Relaxed point defects in InAl3N4 (Cm)

Each is one defect in a periodic cell, named by the atoms that it adds and removes. Nearby atoms may have rearranged, and its site needn't be the most stable one. Unless it was free, the lattice is the bulk crystal's, which may come from another functional.

C in place of one N atom (Al27CIn9N35, charge +1, atomic moments summing to 1.4 μB), loosely relaxed in r2SCAN:
72
Lattice="0 -9.6072 0 9.1687 0 4.9334 -8.4925 -4.8036 4.9261" pbc="T T T"
N 1.858 -9.608 1.028
N 1.871 -6.41 1.018
N 1.87 -3.201 1.018
N -1.496 -9.609 1.478
N -1.513 -6.403 1.466
N -1.515 -3.209 1.464
Al -1.376 -11.224 2.476
Al -1.375 -7.996 2.477
Al 4.557 -6.406 2.478
Al -1.347 -4.806 2.478
Al 4.556 -3.201 2.478
Al 1.192 -9.611 2.846
Al -4.535 -11.209 2.877
Al -4.533 -8.013 2.876
Al 1.341 -6.411 2.859
Al -4.523 -4.807 2.865
Al 1.341 -3.203 2.859
N -5.502 -12.816 3.426
N 0.335 -11.235 3.426
N -5.513 -9.611 3.423
N 6.329 -9.609 3.437
N 0.337 -7.987 3.427
N -5.503 -6.406 3.425
N 6.272 -6.409 3.426
N 0.386 -4.807 3.426
N 6.272 -3.203 3.426
C 3.03 -9.608 3.538
N -2.832 -11.207 3.616
N -2.828 -8.014 3.616
N 3.07 -6.422 3.607
N -2.813 -4.806 3.61
N 3.069 -3.187 3.607
In -8.484 -11.203 4.929
In -2.603 -9.609 4.929
In -8.486 -8.009 4.927
In -2.588 -6.41 4.911
In 3.281 -4.804 4.927
In -2.588 -3.203 4.911
In 3.302 -7.971 4.961
In 3.299 -1.635 4.958
Al -5.733 -12.811 5.397
Al 0.138 -11.213 5.39
Al -5.738 -9.609 5.393
Al 6.059 -9.61 5.397
Al 0.139 -8.007 5.39
Al -5.732 -6.405 5.396
Al 6.047 -6.4 5.386
Al 0.152 -4.807 5.393
Al 6.045 -3.214 5.385
N 5.156 -11.208 5.944
N -0.739 -9.611 5.941
N 5.159 -8.012 5.945
N -0.737 -6.407 5.944
N 5.141 -4.807 5.936
N -0.737 -3.207 5.944
N -4.1 -12.814 6.4
N 1.772 -11.206 6.391
N -4.117 -9.607 6.406
N 1.772 -8.012 6.391
N -4.1 -6.399 6.401
N 1.777 -4.805 6.398
Al 1.948 -12.817 7.416
Al 1.931 -9.608 7.419
Al 1.944 -6.403 7.415
Al -3.809 -4.803 7.377
Al -1.218 -12.799 7.796
Al -1.241 -9.609 7.796
Al -1.219 -6.42 7.796
N 0.487 -12.798 8.544
N 0.465 -9.607 8.544
N 0.481 -6.413 8.544
In 0.668 -4.804 9.839

C in place of one N atom (Al27CIn9N35, atomic moments summing to 0.6 μB), loosely relaxed in r2SCAN:
72
Lattice="0 -9.6072 0 9.1687 0 4.9334 -8.4925 -4.8036 4.9261" pbc="T T T"
In 0.016 -6.38 0.01
N 1.879 -6.412 1.017
N 1.855 -3.213 1.006
N 1.848 -0.01 0.999
N -1.492 -9.609 1.516
N -1.506 -6.406 1.472
N -1.511 -3.2 1.472
Al 4.488 -0.056 2.448
Al -1.342 -11.217 2.501
Al -1.341 -7.999 2.496
Al 4.541 -6.418 2.483
Al -1.343 -4.804 2.482
Al 4.526 -3.218 2.472
Al -4.52 -11.219 2.887
Al 1.344 -9.614 2.853
Al -4.534 -8.002 2.879
Al 1.372 -6.41 2.868
Al -4.518 -4.805 2.865
Al 1.365 -3.204 2.864
N -5.489 -12.817 3.43
N 0.389 -11.215 3.422
N -5.502 -9.611 3.43
N 0.389 -8.007 3.422
N -5.516 -6.403 3.417
N 6.278 -6.399 3.422
N 0.391 -4.808 3.416
N 6.262 -3.208 3.417
C 6.267 -9.554 3.474
N -2.809 -11.217 3.631
N 3.045 -9.618 3.608
N -2.818 -8.007 3.615
N 3.08 -6.412 3.621
N -2.809 -4.8 3.615
N 3.073 -3.206 3.617
In -2.598 -9.606 4.927
In 9.135 -9.588 4.923
In 3.291 -8.019 4.924
In -2.611 -6.405 4.919
In 3.293 -4.808 4.928
In -2.59 -3.21 4.945
In 9.161 -3.19 4.931
In 3.306 -1.601 4.928
Al -5.743 -12.824 5.385
Al 0.175 -11.2 5.379
Al -5.736 -9.614 5.388
Al 0.166 -8.013 5.375
Al -5.762 -6.415 5.369
Al 6.043 -6.409 5.396
Al 0.166 -4.797 5.377
Al 6.038 -3.201 5.401
Al 6.035 -9.602 5.478
N -0.729 -9.606 5.936
N -0.727 -6.411 5.898
N 5.154 -4.806 5.943
N -0.704 -3.187 5.918
N 5.146 -11.225 5.98
N 5.135 -7.989 5.971
N -4.12 -12.828 6.402
N 1.79 -11.198 6.398
N -4.116 -9.622 6.395
N 1.775 -8 6.401
N -4.146 -6.445 6.361
N 1.778 -4.795 6.399
Al 1.969 -12.799 7.408
Al 1.941 -9.602 7.415
Al 1.934 -6.394 7.403
Al -1.235 -6.456 7.725
Al -1.156 -12.769 7.78
Al -1.235 -9.609 7.787
N 0.468 -9.593 8.544
N 0.444 -6.395 8.529
N 0.531 -12.774 8.553

C in place of one N atom (Al27CIn9N35, charge +3), loosely relaxed in r2SCAN:
72
Lattice="0 -9.6072 0 9.1687 0 4.9334 -8.4925 -4.8036 4.9261" pbc="T T T"
In -0.002 -6.409 0.008
N 1.879 -3.195 1.055
N -1.48 -9.58 1.421
N -1.531 -6.404 1.433
N -1.472 -3.174 1.467
Al -1.37 -11.147 2.444
Al -1.42 -4.816 2.403
Al 4.586 -9.584 2.491
Al -1.309 -7.997 2.453
Al 4.57 -6.411 2.459
Al 1.025 -3.174 2.704
Al -4.503 -11.175 2.813
Al 1.392 -9.58 2.847
Al -4.439 -8.045 2.848
Al 1.379 -6.392 2.837
Al -4.53 -4.811 2.824
N 0.324 -4.797 3.329
N -5.497 -12.798 3.393
N 0.381 -11.175 3.407
N -5.482 -9.599 3.415
N 0.427 -7.982 3.404
N 6.286 -6.386 3.399
N -5.4 -6.466 3.499
N -2.818 -11.176 3.576
N 3.103 -9.625 3.612
N -2.752 -8.017 3.603
N 3.088 -6.305 3.62
N -2.827 -4.785 3.59
In 3.564 -4.458 4.422
In 3.322 -1.699 4.809
In -2.679 -12.764 4.886
In -2.559 -9.613 4.909
In 3.312 -7.963 4.901
In -2.619 -6.403 4.876
Al -0.146 -4.727 5.152
Al -5.733 -12.805 5.394
Al 0.155 -11.172 5.363
Al -5.721 -9.6 5.379
Al 6.061 -9.582 5.352
Al 0.18 -7.98 5.361
Al -5.703 -6.4 5.438
Al 6.025 -6.403 5.354
Al 6.074 -3.161 5.389
N -0.796 -12.756 5.883
N -6.611 -11.197 5.92
N -0.71 -9.578 5.923
N 5.162 -7.998 5.92
N -0.708 -6.346 5.887
N -6.599 -4.802 5.926
N 5.122 -4.772 5.885
N 1.685 -4.264 5.875
N 5.164 -1.578 5.896
N 1.817 -11.151 6.314
N -4.123 -12.801 6.401
N -4.095 -9.566 6.417
N 1.803 -8.051 6.37
N -4.08 -6.395 6.428
C 2.06 -5.201 6.483
Al -3.673 -7.966 7.27
Al 1.985 -9.615 7.374
Al 1.995 -12.514 7.52
Al 2.101 -6.755 7.63
Al -1.237 -12.787 7.756
Al -1.179 -9.624 7.771
Al -1.163 -6.346 7.755
N -2.172 -14.393 8.322
N -2.115 -7.984 8.335
N 0.494 -12.802 8.483
N 0.526 -9.628 8.52
N 0.546 -6.403 8.514
In 0.664 -8.031 9.825
In 0.722 -4.786 9.827

C in place of one N atom (Al27CIn9N35, charge +2, atomic moments summing to 0.6 μB), loosely relaxed in r2SCAN:
72
Lattice="0 -9.6072 0 9.1687 0 4.9334 -8.4925 -4.8036 4.9261" pbc="T T T"
N 1.871 -3.203 1.07
N -1.476 -9.578 1.411
N -1.526 -6.409 1.421
N -1.467 -3.172 1.464
Al -1.373 -11.143 2.439
Al -1.308 -7.997 2.447
Al -1.45 -4.821 2.405
Al 4.584 -9.581 2.489
Al 4.568 -6.404 2.461
Al 0.991 -3.185 2.702
Al -4.507 -11.176 2.826
Al 1.394 -9.579 2.843
Al 1.367 -6.386 2.838
Al -4.657 -4.82 2.779
Al -4.443 -8.047 2.867
N 0.297 -4.803 3.329
N -5.496 -12.746 3.426
N 0.377 -11.172 3.403
N -5.48 -9.603 3.42
N 0.425 -7.986 3.401
N 6.289 -6.39 3.392
N -5.402 -6.525 3.546
N -2.9 -4.794 3.547
N -2.811 -11.174 3.577
N 3.103 -9.617 3.612
N -2.744 -8.021 3.602
N 3.082 -6.3 3.614
In 3.501 -4.455 4.469
In 3.315 -1.696 4.811
In -2.681 -12.793 4.86
In -2.56 -9.613 4.912
In 3.302 -7.951 4.906
In -2.63 -6.383 4.86
Al -0.056 -4.735 5.198
Al 6.028 -6.401 5.347
Al -5.728 -12.793 5.388
Al 0.155 -11.18 5.366
Al -5.724 -9.6 5.382
Al 6.058 -9.58 5.351
Al 0.177 -7.979 5.365
Al -5.7 -6.416 5.442
Al 6.074 -3.162 5.381
N -0.807 -12.759 5.871
N -6.616 -11.192 5.928
N -0.711 -9.581 5.923
N 5.158 -7.995 5.925
N -0.721 -6.353 5.881
N -6.595 -4.802 5.923
N 5.145 -4.77 5.856
N 1.654 -4.339 5.918
N 5.165 -1.578 5.899
N 1.816 -11.144 6.314
N -4.118 -12.796 6.4
N -4.094 -9.564 6.414
N 1.796 -8.06 6.369
N -4.078 -6.4 6.439
C 2.378 -5.058 6.632
Al -3.687 -7.972 7.294
Al 2.001 -12.589 7.444
Al 1.986 -9.619 7.377
Al 2.103 -6.714 7.583
Al -1.234 -12.788 7.742
Al -1.163 -6.348 7.746
Al -1.179 -9.623 7.77
N -2.174 -14.392 8.321
N -2.11 -7.981 8.331
N 0.499 -12.799 8.465
N 0.523 -9.624 8.522
N 0.546 -6.401 8.503
In 0.684 -11.221 9.849
In 0.672 -8.02 9.814
In 0.729 -4.782 9.809

C in place of one N atom (Al54CIn18N71, charge -1), relaxed in r2SCAN:
144
Lattice="-6.5633 -3.2024 -9.8619 -5.8871 -11.2084 -0.0024 -11.7742 6.4048 -0.0049" pbc="T T T"
In -12.445 -11.221 -9.855
In -18.337 -3.208 -9.863
In -12.458 -1.588 -9.862
In -18.335 0 -9.859
Al -15.584 -11.207 -9.411
Al -15.577 -8.005 -9.41
Al -21.465 -6.415 -9.399
Al -9.699 -6.408 -9.413
Al -15.578 -4.801 -9.408
Al -21.467 -3.209 -9.404
Al -9.702 -3.2 -9.406
Al -15.586 -1.595 -9.401
Al -15.582 1.611 -9.398
N -16.465 -9.605 -8.863
N -22.383 -8.005 -8.883
N -10.586 -8.009 -8.855
N -16.46 -6.403 -8.861
N -10.59 -4.805 -8.858
N -16.469 -3.202 -8.852
N -10.591 -1.597 -8.854
N -10.583 -11.213 -8.848
N -16.472 0.004 -8.849
N -13.972 -11.206 -8.401
N -13.96 -8.006 -8.399
N -19.83 -6.396 -8.42
N -8.089 -6.411 -8.398
N -13.96 -4.803 -8.398
N -19.849 -3.204 -8.395
N -8.092 -3.202 -8.393
N -13.966 -1.601 -8.391
N -13.947 1.592 -8.418
Al -13.794 -9.608 -7.387
Al -19.666 -8.006 -7.374
Al -7.916 -8.008 -7.38
Al -13.796 -6.405 -7.387
Al -19.693 -4.813 -7.38
Al -7.928 -4.81 -7.385
Al -13.806 -3.202 -7.382
Al -7.926 -1.597 -7.383
Al -13.811 0.01 -7.377
Al -11.086 -11.216 -6.989
Al -16.966 -9.606 -7.004
Al -11.088 -8.007 -7.001
Al -16.966 -6.405 -7.003
Al -11.097 -4.801 -7.004
Al -16.978 -3.205 -6.996
Al -5.218 -3.203 -6.987
Al -11.099 -1.596 -6.999
Al -16.976 0.006 -6.989
N -17.908 -8.006 -6.451
N -12.07 -9.603 -6.443
N -12.069 -6.404 -6.446
N -17.952 -4.807 -6.441
N -6.226 -4.823 -6.445
N -12.075 -3.201 -6.444
N -17.961 -1.606 -6.442
N -6.225 -1.581 -6.445
N -12.069 0.004 -6.441
N -15.257 -9.613 -6.253
N -15.256 -6.403 -6.251
N -9.396 -4.802 -6.251
N -9.382 -11.178 -6.243
N -9.383 -7.997 -6.247
N -15.269 -3.213 -6.246
N -9.394 -1.601 -6.25
N -15.272 -0.033 -6.241
C -15.266 3.2 -6.229
In -9.166 -9.601 -4.931
In -15.067 -8.009 -4.941
In -9.162 -6.4 -4.938
In -15.053 -4.807 -4.933
In -9.156 -3.202 -4.942
In -15.052 -1.608 -4.928
In -9.16 -0.003 -4.937
In -15.051 1.619 -4.939
In -15.053 4.784 -4.942
Al -12.301 -9.605 -4.478
Al -12.301 -6.405 -4.481
Al -18.188 -4.804 -4.472
Al -6.398 -4.807 -4.477
Al -12.296 -3.202 -4.477
Al -18.186 -1.602 -4.476
Al -6.398 -1.597 -4.476
Al -12.298 0.001 -4.47
Al -12.325 3.203 -4.484
N -7.302 -9.603 -3.919
N -13.194 -8.003 -3.931
N -19.06 -6.385 -3.907
N -7.304 -6.407 -3.92
N -13.185 -4.803 -3.928
N -7.297 -3.202 -3.926
N -13.183 -1.607 -3.922
N -7.301 0.005 -3.92
N -13.169 1.582 -3.902
N -10.685 -9.602 -3.464
N -10.681 -6.405 -3.47
N -16.563 -4.801 -3.463
N -10.673 -3.203 -3.47
N -16.57 -1.606 -3.46
N -10.67 -0.003 -3.466
N -10.688 3.201 -3.467
N -4.803 -4.826 -3.435
N -4.803 -1.582 -3.435
Al -10.519 -8.005 -2.458
Al -16.414 -6.408 -2.457
Al -10.515 -4.805 -2.46
Al -16.403 -3.204 -2.451
Al -4.632 -3.204 -2.464
Al -10.511 -1.6 -2.458
Al -10.526 1.603 -2.455
Al -4.632 -6.411 -2.442
Al -4.636 0.005 -2.445
Al -7.808 -9.605 -2.068
Al -13.7 -8.001 -2.076
Al -7.804 -6.409 -2.069
Al -13.694 -4.804 -2.073
Al -7.802 -3.202 -2.074
Al -13.689 -1.604 -2.068
Al -1.921 -1.601 -2.069
Al -7.807 0.007 -2.069
Al -13.689 1.596 -2.07
N -8.792 -8.005 -1.513
N -14.676 -6.403 -1.517
N -8.784 -4.804 -1.516
N -14.671 -3.203 -1.514
N -2.901 -3.205 -1.51
N -8.782 -1.6 -1.512
N -14.671 -0.007 -1.505
N -2.903 0.005 -1.504
N -8.79 1.606 -1.508
N -6.103 -9.607 -1.32
N -11.987 -8.005 -1.331
N -6.102 -6.421 -1.306
N -11.98 -4.801 -1.33
N -6.099 -3.205 -1.316
N -11.976 -1.597 -1.327
N -6.105 0.014 -1.308
N -11.981 1.599 -1.306
N -11.99 4.795 -1.314
In -11.768 -6.403 -0.016
In -5.883 -4.809 -0.01
In -11.763 -3.2 -0.015
In -5.887 -1.598 -0.014
In -0.013 -0.004 -0.005

V in place of one In atom (Al27In8N36V, charge +2), loosely relaxed in r2SCAN:
72
Lattice="0 -9.6072 0 9.1687 0 4.9334 -8.4925 -4.8036 4.9261" pbc="T T T"
In 0.002 -6.388 0.022
In 0.001 -3.217 0.024
N 1.861 -6.4 1.01
N 1.861 -3.207 1.01
N -1.344 -9.608 1.287
N -1.511 -6.398 1.461
N -1.513 -3.209 1.462
Al 4.512 -9.606 2.463
Al -1.316 -7.964 2.477
Al 4.533 -6.412 2.479
Al -1.341 -4.803 2.492
Al 4.532 -3.192 2.479
Al -1.315 -1.641 2.476
Al -4.508 -11.195 2.853
Al 1.294 -9.607 2.889
Al -4.509 -8.02 2.854
Al 1.372 -6.398 2.876
Al -4.496 -4.803 2.863
Al 1.371 -3.209 2.876
N -5.488 -12.807 3.415
N 0.375 -11.216 3.43
N -5.491 -9.608 3.427
N 6.243 -9.608 3.408
N 0.374 -7.999 3.43
N -5.489 -6.407 3.414
N 6.295 -6.422 3.428
N 0.387 -4.804 3.436
N 6.294 -3.187 3.428
N -2.785 -11.189 3.584
N 3.024 -9.607 3.576
N -2.788 -8.019 3.585
N 3.079 -6.409 3.626
N -2.797 -4.802 3.631
N 3.078 -3.197 3.626
In -2.598 -12.795 4.93
In 3.269 -11.2 4.932
In -2.592 -9.604 4.929
In 3.271 -8.014 4.931
In -2.597 -6.415 4.931
In 3.289 -4.802 4.932
Al -5.753 -12.77 5.34
Al 6.019 -9.609 5.338
Al -5.754 -6.443 5.34
Al 0.148 -11.209 5.414
Al -5.72 -9.607 5.388
Al 0.149 -8.005 5.414
Al 6.036 -6.404 5.39
Al 0.153 -4.803 5.398
Al 6.035 -3.205 5.39
N -6.865 -4.801 5.794
N 5.162 -11.192 5.929
N -0.731 -9.607 5.945
N 5.164 -8.025 5.93
N 5.154 -4.805 5.942
N -0.727 -12.811 5.984
N -0.725 -6.403 5.984
N -4.158 -12.82 6.372
N 1.763 -11.226 6.447
N -4.104 -9.606 6.404
N 1.764 -7.987 6.445
N -4.158 -6.391 6.372
N 1.767 -4.802 6.413
Al 1.952 -9.606 7.431
Al 1.979 -6.374 7.415
Al 1.978 -3.231 7.417
Al -1.276 -12.835 7.802
Al -1.248 -9.607 7.786
Al -1.278 -6.38 7.802
N 0.468 -9.606 8.552
N 0.499 -12.999 8.709
N 0.496 -6.216 8.709
V 0.664 -4.805 9.846

V in place of one In atom (Al27In8N36V, atomic moments summing to 1.8 μB), loosely relaxed in r2SCAN:
72
Lattice="0 -9.6072 0 9.1687 0 4.9334 -8.4925 -4.8036 4.9261" pbc="T T T"
N 1.768 -9.608 0.957
N 1.865 -6.403 1.011
N 1.865 -3.206 1.011
N -1.434 -9.607 1.409
N -1.509 -6.401 1.47
N -1.509 -3.205 1.47
Al -1.333 -11.207 2.469
Al 4.531 -9.606 2.48
Al -1.333 -8.007 2.469
Al 4.537 -6.412 2.479
Al -1.341 -4.803 2.482
Al 4.537 -3.193 2.48
Al 1.33 -9.608 2.837
Al -4.52 -11.207 2.862
Al -4.519 -8.008 2.862
Al 1.365 -6.406 2.867
Al -4.513 -4.804 2.863
Al 1.365 -3.202 2.867
N -5.495 -12.81 3.415
N 0.381 -11.215 3.431
N -5.498 -9.607 3.424
N 6.259 -9.608 3.423
N 0.381 -8.001 3.431
N -5.496 -6.405 3.416
N 6.283 -6.414 3.426
N 0.388 -4.805 3.429
N 6.284 -3.194 3.426
N -2.804 -11.202 3.604
N 3.048 -9.606 3.599
N -2.805 -8.008 3.604
N 3.076 -6.407 3.62
N -2.806 -4.802 3.62
N 3.076 -3.198 3.62
In -2.604 -12.803 4.931
In 3.277 -11.199 4.931
In -2.599 -9.605 4.927
In 3.277 -8.013 4.931
In -2.603 -6.407 4.931
In 3.291 -4.802 4.928
Al -5.767 -12.822 5.375
Al 0.152 -11.21 5.395
Al -5.736 -9.608 5.39
Al 6.06 -9.608 5.384
Al 0.153 -8.005 5.396
Al -5.767 -6.393 5.375
Al 6.043 -6.407 5.394
Al 0.155 -4.804 5.392
Al 6.043 -3.2 5.393
N 5.153 -11.202 5.938
N -0.735 -9.607 5.943
N 5.154 -8.014 5.939
N 5.155 -4.805 5.939
N -0.734 -12.811 5.955
N -0.733 -6.404 5.956
N -4.136 -12.816 6.387
N 1.767 -11.215 6.423
N -4.111 -9.606 6.402
N 1.767 -7.997 6.422
N -4.135 -6.396 6.388
N 1.776 -4.802 6.393
Al 1.941 -12.828 7.425
Al 1.937 -9.606 7.426
Al 1.94 -6.383 7.426
Al -1.234 -12.83 7.807
Al -1.24 -9.608 7.796
Al -1.235 -6.385 7.808
N 0.483 -12.907 8.611
N 0.468 -9.605 8.561
N 0.481 -6.302 8.613
V 0.655 -4.8 9.844
In 0.677 -11.231 9.856
In 0.677 -7.979 9.857

V in place of one In atom (Al27In8N36V, charge +1, atomic moments summing to 0.9 μB), loosely relaxed in r2SCAN:
72
Lattice="0 -9.6072 0 9.1687 0 4.9334 -8.4925 -4.8036 4.9261" pbc="T T T"
In -0.001 -6.413 -0.001
In -0.001 -3.183 0
N 1.685 -9.602 0.911
N 1.859 -6.397 1.005
N 1.86 -3.203 1.005
N -1.373 -9.603 1.353
N -1.508 -6.396 1.458
N -1.508 -3.202 1.458
Al 4.52 -9.602 2.467
Al -1.324 -7.981 2.467
Al 4.535 -6.41 2.473
Al -1.34 -4.799 2.479
Al 4.534 -3.188 2.474
Al -1.323 -1.617 2.468
Al -4.513 -11.196 2.854
Al 1.31 -9.604 2.858
Al -4.514 -8.009 2.855
Al 1.368 -6.398 2.867
Al -4.504 -4.8 2.858
Al 1.368 -3.202 2.868
N -5.489 -12.806 3.412
N 0.378 -11.214 3.428
N -5.494 -9.603 3.421
N 6.248 -9.605 3.412
N 0.378 -7.995 3.427
N -5.492 -6.4 3.413
N 6.29 -6.415 3.421
N 0.387 -4.801 3.427
N 6.289 -3.186 3.421
N -2.793 -11.191 3.59
N 3.034 -9.602 3.582
N -2.795 -8.01 3.589
N 3.078 -6.406 3.617
N -2.799 -4.798 3.619
N 3.078 -3.192 3.618
In -2.602 -12.795 4.925
In 3.274 -11.194 4.928
In -2.595 -9.6 4.923
In 3.275 -8.01 4.928
In -2.603 -6.407 4.926
In 3.291 -4.8 4.923
Al -5.769 -12.794 5.356
Al 0.149 -11.206 5.4
Al -5.731 -9.604 5.383
Al 6.047 -9.604 5.358
Al 0.15 -8 5.4
Al -5.77 -6.411 5.357
Al 6.04 -6.402 5.386
Al 0.154 -4.799 5.388
Al 6.04 -3.199 5.386
N 5.161 -11.191 5.93
N -0.732 -9.603 5.94
N 5.162 -8.017 5.931
N 5.156 -4.801 5.935
N -0.732 -12.808 5.965
N -0.731 -6.398 5.964
N -4.151 -12.815 6.373
N 1.765 -11.216 6.432
N -4.109 -9.602 6.397
N 1.765 -7.987 6.43
N -4.151 -6.389 6.375
N 1.773 -4.798 6.395
Al 1.946 -9.602 7.424
Al 1.96 -6.372 7.415
Al 1.962 -3.224 7.416
Al -1.256 -12.832 7.8
Al -1.245 -9.603 7.786
Al -1.255 -6.377 7.8
N 0.49 -12.962 8.641
N 0.468 -9.602 8.554
N 0.487 -6.239 8.643
V 0.653 -14.403 9.842

Ag in place of one In atom (AgAl27In8N36, charge -2), loosely relaxed in r2SCAN:
72
Lattice="0 -9.6072 0 9.1687 0 4.9334 -8.4925 -4.8036 4.9261" pbc="T T T"
Ag 0.092 -9.614 0.145
N -1.517 -6.401 1.478
N -1.517 -3.204 1.477
N -1.627 -9.606 1.568
Al -1.355 -11.186 2.467
Al 4.503 -9.606 2.468
Al -1.355 -8.026 2.468
Al 4.548 -6.398 2.482
Al -1.345 -4.802 2.468
Al 4.546 -3.207 2.482
Al 1.371 -9.607 2.829
Al -4.524 -11.212 2.859
Al -4.524 -8.003 2.859
Al 1.362 -6.411 2.853
Al -4.532 -4.803 2.864
Al 1.361 -3.196 2.853
N -5.5 -12.809 3.414
N 0.385 -11.212 3.426
N -5.501 -9.608 3.417
N 6.231 -9.608 3.41
N 0.386 -8.003 3.426
N -5.5 -6.406 3.414
N 6.264 -6.397 3.431
N 0.387 -4.804 3.414
N 6.261 -3.213 3.431
N -2.826 -11.22 3.628
N 3.07 -9.605 3.646
N -2.825 -7.992 3.628
N 3.072 -6.402 3.608
N -2.819 -4.801 3.6
N 3.071 -3.201 3.608
In 3.283 -11.208 4.935
In -2.601 -9.606 4.919
In 3.284 -8.002 4.934
In -2.605 -6.395 4.922
In 3.289 -4.801 4.922
In -2.605 -3.208 4.923
Al -5.732 -12.823 5.392
Al 0.156 -11.213 5.39
Al -5.751 -9.607 5.382
Al 6.069 -9.607 5.389
Al 0.156 -8.002 5.39
Al -5.732 -6.392 5.391
Al 6.043 -6.406 5.393
Al 0.154 -4.804 5.385
Al 6.043 -3.201 5.393
N -6.62 -11.208 5.932
N -0.736 -9.607 5.947
N -6.621 -8.007 5.932
N 5.142 -7.995 5.938
N -0.746 -6.4 5.912
N 5.147 -4.804 5.941
N -0.744 -3.208 5.914
N 5.142 -1.613 5.938
N -6.421 -4.804 6.023
N -4.092 -12.787 6.402
N 1.774 -11.203 6.398
N -4.121 -9.606 6.392
N 1.775 -8.01 6.397
N -4.092 -6.425 6.402
N 1.78 -4.802 6.377
Al 1.91 -12.825 7.432
Al 1.918 -9.606 7.428
Al 1.91 -6.387 7.43
Al -1.24 -12.83 7.795
Al -1.219 -9.607 7.816
Al -1.243 -6.387 7.793
N 0.436 -12.775 8.469
N 0.433 -6.439 8.462
N 0.476 -9.605 8.591
In 0.67 -11.291 9.849
In 0.669 -7.916 9.849

Ag in place of one In atom (AgAl27In8N36, atomic moments summing to 1.5 μB), loosely relaxed in r2SCAN:
72
Lattice="0 -9.6072 0 9.1687 0 4.9334 -8.4925 -4.8036 4.9261" pbc="T T T"
N 1.86 -6.406 1.007
N 1.859 -3.202 1.008
N 1.919 -9.605 1.098
N -1.512 -9.602 1.529
N -1.505 -6.404 1.47
N -1.503 -3.197 1.47
Al -1.329 -11.218 2.497
Al 4.518 -9.607 2.487
Al -1.33 -7.991 2.497
Al 4.539 -6.405 2.481
Al -1.337 -4.801 2.472
Al 4.538 -3.2 2.48
Al -4.523 -11.205 2.865
Al 1.353 -9.605 2.899
Al -4.524 -8.008 2.864
Al 1.365 -6.406 2.866
Al -4.522 -4.803 2.859
Al 1.365 -3.2 2.867
N -5.505 -12.814 3.423
N 0.387 -11.214 3.442
N -5.503 -9.607 3.423
N 6.247 -9.609 3.418
N 0.387 -7.998 3.442
N -5.506 -6.4 3.424
N 6.274 -6.409 3.425
N 0.389 -4.803 3.417
N 6.272 -3.201 3.425
N -2.814 -11.201 3.615
N 3.069 -9.606 3.644
N -2.816 -8.006 3.614
N 3.075 -6.41 3.614
N -2.812 -4.8 3.599
N 3.075 -3.194 3.615
In 3.288 -11.209 4.943
In -2.601 -9.602 4.933
In 3.289 -8 4.941
In -2.615 -6.396 4.917
Ag -8.431 -4.814 4.946
In 3.297 -4.803 4.913
In -2.612 -3.204 4.917
Al -5.744 -12.806 5.392
Al 0.149 -11.214 5.398
Al -5.747 -9.607 5.386
Al 6.059 -9.606 5.378
Al 0.148 -8.001 5.398
Al -5.745 -6.407 5.393
Al 6.045 -6.406 5.394
Al 0.15 -4.804 5.378
Al 6.047 -3.2 5.395
N 5.159 -11.206 5.945
N -0.735 -9.608 5.947
N 5.16 -8.008 5.944
N -0.752 -6.4 5.922
N 5.154 -4.803 5.938
N -0.75 -3.208 5.925
N -4.118 -12.81 6.395
N 1.768 -11.213 6.416
N -4.123 -9.606 6.398
N 1.77 -8.005 6.412
N -4.118 -6.402 6.397
N 1.781 -4.805 6.371
Al 1.934 -9.607 7.425
Al 1.946 -6.384 7.398
Al 1.948 -3.226 7.398
Al -1.271 -12.831 7.773
Al -1.24 -9.608 7.799
Al -1.273 -6.388 7.768
N 0.446 -12.83 8.491
N 0.443 -6.391 8.48
N 0.469 -9.608 8.57
In 0.672 -7.957 9.849
In 0.672 -11.256 9.852

Ag in place of one In atom (AgAl27In8N36, charge +2), loosely relaxed in r2SCAN:
72
Lattice="0 -9.6072 0 9.1687 0 4.9334 -8.4925 -4.8036 4.9261" pbc="T T T"
In 0.023 -3.14 0.017
In 0.015 -6.394 0.076
Ag 0.175 -9.381 0.396
N 2.077 -0.017 1.149
N -1.481 -3.15 1.438
N -1.624 -9.569 1.505
N -1.505 -6.406 1.473
Al -1.344 -11.161 2.484
Al 4.388 -9.621 2.484
Al -1.354 -8.013 2.504
Al 4.563 -6.43 2.472
Al -1.316 -4.778 2.465
Al 4.559 -3.191 2.466
Al -4.489 -4.802 2.84
Al -4.515 -11.211 2.875
Al 1.359 -9.606 2.931
Al -4.515 -8.006 2.872
Al 1.37 -6.426 2.881
Al 1.363 -3.175 2.87
N -5.491 -9.611 3.434
N 6.072 -9.637 3.436
N 6.344 -6.459 3.444
N -5.493 -6.384 3.416
N 0.401 -4.799 3.388
N -5.503 -3.23 3.425
N 6.322 -3.192 3.436
N 0.371 -11.213 3.462
N 0.378 -7.996 3.468
N -2.806 -11.209 3.625
N -2.818 -7.99 3.637
N 3.093 -6.445 3.585
N -2.784 -4.779 3.576
N 3.084 -3.158 3.577
N 3.021 -9.613 3.74
In 3.399 -4.799 4.803
In -2.588 -9.599 4.93
In -2.595 -6.372 4.898
In -2.577 -3.203 4.914
In 3.25 -11.237 4.992
In 3.248 -7.983 4.984
Al 0.194 -4.814 5.336
Al -5.69 -12.828 5.394
Al 0.136 -11.225 5.431
Al -5.704 -9.608 5.377
Al 5.985 -9.604 5.4
Al 0.136 -8.002 5.426
Al -5.694 -6.394 5.383
Al 6.043 -6.426 5.406
Al 6.047 -3.179 5.396
N -6.609 -11.227 5.921
N -6.618 -7.987 5.908
N 5.196 -4.8 5.92
N 5.125 -11.225 5.963
N -0.729 -9.615 5.969
N 5.118 -7.988 5.958
N -0.738 -6.386 5.951
N -0.72 -3.245 5.981
N 1.889 -4.808 6.229
N -4.073 -12.81 6.393
N -4.097 -9.615 6.419
N -4.075 -6.419 6.388
N 1.719 -11.268 6.524
N 1.724 -7.969 6.512
Al 2.035 -6.305 7.34
Al 2.027 -3.329 7.35
Al 1.957 -9.613 7.46
Al -1.443 -6.324 7.732
Al -1.438 -12.958 7.753
Al -1.231 -9.621 7.802
N 0.36 -5.586 8.187
N 0.315 -4.227 8.247
N 0.478 -9.599 8.603
